Relaxed structures: Zn0.375Cd0.625Se/Zn0.375Cd0.3125Mg0.3125Se on InP(001)

Each layer is strained to the substrate's lattice, and an alloy is one quasirandom cell.

A superlattice of the two layers (Cd23Mg7Se48Zn18), relaxed in r2SCAN:
96
Lattice="8.3226 0 0 0 8.3226 0 0 0 35.6451" pbc="T T T"
Zn 0.005 0.094 0.796
Cd 4.158 0.076 0.831
Cd 0.003 4.091 0.79
Cd 4.157 4.065 0.772
Se 1.954 0.146 2.284
Se 6.367 0.14 2.271
Se 2.085 4.029 2.402
Se 6.235 4.034 2.39
Zn 2.039 2.049 3.834
Zn 6.279 2.048 3.821
Cd 2.032 6.284 3.757
Cd 6.286 6.284 3.756
Se 4.162 1.952 5.127
Se 8.317 2.077 5.255
Se 4.159 6.343 5.288
Se 8.319 6.235 5.413
Zn 4.159 0.027 6.659
Zn 8.318 0.03 6.668
Cd 4.158 4.101 6.675
Zn 8.317 4.12 6.676
Se 2.078 0.009 8.001
Se 6.237 0.008 8.002
Se 1.956 4.153 8.133
Se 6.359 4.154 8.135
Cd 2.029 2.032 9.676
Cd 6.288 2.032 9.676
Cd 2.03 6.289 9.683
Cd 6.287 6.289 9.683
Se 4.159 2.087 11.199
Se 4.159 6.222 11.242
Se 8.319 1.957 11.342
Se 8.319 6.365 11.386
Cd 4.161 0.015 12.806
Zn 8.318 0.027 12.838
Cd 4.163 4.129 12.847
Cd 8.32 4.14 12.815
Se 1.977 0.087 14.286
Se 6.341 0.091 14.295
Se 2.066 4.067 14.442
Se 6.256 4.064 14.45
Zn 2.05 2.028 15.791
Zn 6.274 2.03 15.808
Cd 2.046 6.291 15.854
Cd 6.277 6.29 15.858
Se 4.155 1.99 17.104
Se 0.01 1.953 17.206
Se 4.16 6.28 17.41
Se 0.002 6.356 17.503
Zn 0.019 0.087 18.829
Mg 4.154 0.075 18.794
Cd 4.143 4.038 18.778
Cd 0.012 4.062 18.8
Se 2.038 0.081 20.248
Se 6.295 0.138 20.206
Se 6.239 4.044 20.38
Se 2.079 4.094 20.423
Zn 2.07 2.037 21.74
Mg 2.067 6.297 21.736
Cd 6.25 6.305 21.744
Zn 6.261 2.037 21.76
Se 0.012 1.973 23.114
Se 4.159 2.052 23.085
Se 4.098 6.24 23.274
Se 0.055 6.363 23.294
Mg 4.146 4.088 24.649
Mg 4.149 0.047 24.653
Zn 0.025 0.071 24.671
Cd 0.022 4.107 24.668
Se 6.304 0.119 26.04
Se 2.03 0.068 26.1
Se 2.137 4.104 26.238
Se 6.193 4.058 26.18
Zn 2.067 2.043 27.563
Zn 6.265 2.043 27.566
Mg 2.06 6.288 27.583
Cd 6.256 6.296 27.587
Se 0.009 1.981 28.941
Se 4.163 2.002 28.891
Se 4.099 6.297 29.098
Se 0.053 6.363 29.143
Zn 0.025 0.079 30.515
Mg 4.149 0.058 30.538
Cd 0.017 4.104 30.504
Cd 4.135 4.078 30.522
Se 6.316 0.124 31.91
Se 2.017 0.076 31.973
Se 6.253 4.071 32.093
Se 2.061 4.115 32.159
Zn 6.282 2.04 33.447
Zn 2.044 2.041 33.456
Mg 2.033 6.309 33.484
Cd 6.283 6.317 33.482
Se 4.167 2.042 34.726
Se 8.32 1.976 34.852
Se 4.103 6.256 34.958
Se 0.05 6.368 35.092
